Relaxed structures: P-3m1 PdTe2(0001) on Fm-3m MgO(100)

3 cells of PdTe2(0001) on 5 of MgO(100), with [11-20] along [001]; the film is strained by +3.2% and −0.7% in the plane and −1.3% along its normal. The learned potential PET-MAD placed the film on the substrate, for up to three pairs of terminations. DFT then relaxed up to 6 Å on each side of the interface, with the rest of the substrate held and the rest of the film rigid, and the same atoms of each slab alone.

The interface (45 Mg, 45 O, 9 Pd and 18 Te atoms), relaxed in r2SCAN+rVV10:
117
Lattice="2.9591 2.9591 0 -8.8772 5.9181 0 0 0 46.08" pbc="T T F"
O -1.482 1.479 6.661
O 1.477 1.479 6.661
Mg -2.962 2.959 6.677
Mg -0.003 2.959 6.677
Mg 2.956 2.959 6.677
O -4.441 4.438 6.661
O -1.482 4.438 6.661
Mg -5.921 5.918 6.677
Mg -2.962 5.918 6.677
O -4.441 7.397 6.661
Mg -1.482 1.479 8.765
Mg 1.477 1.479 8.765
O -2.962 2.958 8.784
O -0.003 2.958 8.784
O 2.956 2.958 8.784
Mg -4.441 4.439 8.765
Mg -1.482 4.439 8.765
O -5.921 5.918 8.784
O -2.962 5.918 8.784
Mg -4.441 7.397 8.765
O -1.481 1.479 10.877
O 1.478 1.479 10.877
Mg -2.961 2.959 10.86
Mg -0.002 2.959 10.86
Mg 2.957 2.959 10.86
O -4.44 4.438 10.877
O -1.481 4.438 10.877
Mg -5.92 5.918 10.86
Mg -2.961 5.918 10.86
O -4.44 7.397 10.877
O 0 0 12.96
Mg -1.479 1.479 12.96
Mg 1.48 1.48 12.96
O -2.959 2.959 12.96
O 0 2.959 12.96
Mg -4.439 4.439 12.96
Mg -1.479 4.439 12.96
O -5.918 5.918 12.96
O -2.959 5.918 12.96
Mg -4.439 7.398 12.96
Mg 0 0 15.053
O -1.479 1.479 15.053
O 1.48 1.48 15.053
Mg -2.959 2.959 15.053
Mg 0 2.959 15.053
O -4.439 4.439 15.053
O -1.479 4.439 15.053
Mg -5.918 5.918 15.053
Mg -2.959 5.918 15.053
O -4.439 7.398 15.053
O 0 0 17.145
Mg -1.479 1.479 17.145
Mg 1.48 1.48 17.145
O -2.959 2.959 17.145
O 0 2.959 17.145
Mg -4.439 4.439 17.145
Mg -1.479 4.439 17.145
O -5.918 5.918 17.145
O -2.959 5.918 17.145
Mg -4.439 7.398 17.145
Mg 0 0 19.246
O -1.479 1.479 19.248
O 1.48 1.479 19.249
Mg -2.958 2.958 19.241
Mg 0.002 2.958 19.244
O -4.439 4.439 19.246
O -1.479 4.439 19.246
Mg -5.919 5.919 19.245
Mg -2.96 5.919 19.242
O -4.439 7.398 19.249
O -2.959 2.959 21.341
O 0 2.96 21.347
Mg -4.439 4.439 21.34
Mg -1.478 4.438 21.34
O -5.917 5.917 21.349
O -2.959 5.918 21.343
Mg -1.477 1.477 21.351
Mg 1.48 1.48 21.354
O -8.876 5.918 21.351
Mg -4.44 7.4 21.352
Mg -2.955 2.954 23.422
Mg 0.004 2.955 23.441
Mg -5.923 5.923 23.442
Mg -2.961 5.92 23.426
Mg 0 0.001 23.454
O -1.485 1.486 23.469
O 1.48 1.48 23.47
O -4.432 4.431 23.462
O -1.486 4.444 23.461
O -4.431 7.391 23.476
Te -4.89 4.962 26.641
Te -0.899 3.932 26.663
Te -8.835 5.941 26.673
Pd -1.605 1.674 28.024
Pd -2.595 5.624 27.965
Pd -6.547 6.612 27.998
Te 0.67 2.358 29.346
Te -3.277 3.346 29.303
Te -4.257 7.28 29.293
Te -0.017 0.053 31.707
Te -1.003 3.998 31.707
Te -4.949 4.985 31.707
Pd -1.68 1.716 33.049
Pd -2.666 5.662 33.049
Pd -6.612 6.648 33.049
Te 0.603 2.393 34.389
Te -3.342 3.379 34.389
Te -4.329 7.324 34.389
Te -0.091 0.128 36.806
Te -1.077 4.073 36.806
Te -5.023 5.06 36.806
Pd -1.756 1.793 38.125
Pd -2.742 5.738 38.125
Pd -6.688 6.725 38.125
Te 0.521 2.475 39.462
Te -3.424 3.462 39.462
Te -4.411 7.407 39.462

The strained slab of P-3m1 PdTe2(0001) alone (9 Pd and 18 Te atoms), relaxed in r2SCAN+rVV10:
27
Lattice="2.9591 2.9591 0 -8.8772 5.9181 0 0 0 25.92" pbc="T T F"
Te -0.925 3.951 6.549
Te -4.871 4.937 6.549
Te -8.816 5.924 6.548
Pd -1.608 1.673 7.883
Pd -2.594 5.619 7.884
Pd -6.54 6.605 7.884
Te 0.671 2.352 9.201
Te -3.273 3.337 9.201
Te -4.259 7.282 9.202
Te -0.016 0.095 11.617
Te -1.003 4.04 11.617
Te -4.948 5.027 11.617
Pd -1.68 1.758 12.958
Pd -2.666 5.704 12.958
Pd -6.611 6.69 12.958
Te 0.604 2.435 14.299
Te -3.342 3.421 14.299
Te -4.328 7.367 14.299
Te -0.091 0.17 16.715
Te -1.077 4.115 16.715
Te -5.022 5.102 16.715
Pd -1.755 1.835 18.035
Pd -2.742 5.78 18.035
Pd -6.687 6.767 18.035
Te 0.522 2.518 19.372
Te -3.424 3.504 19.372
Te -4.41 7.449 19.372
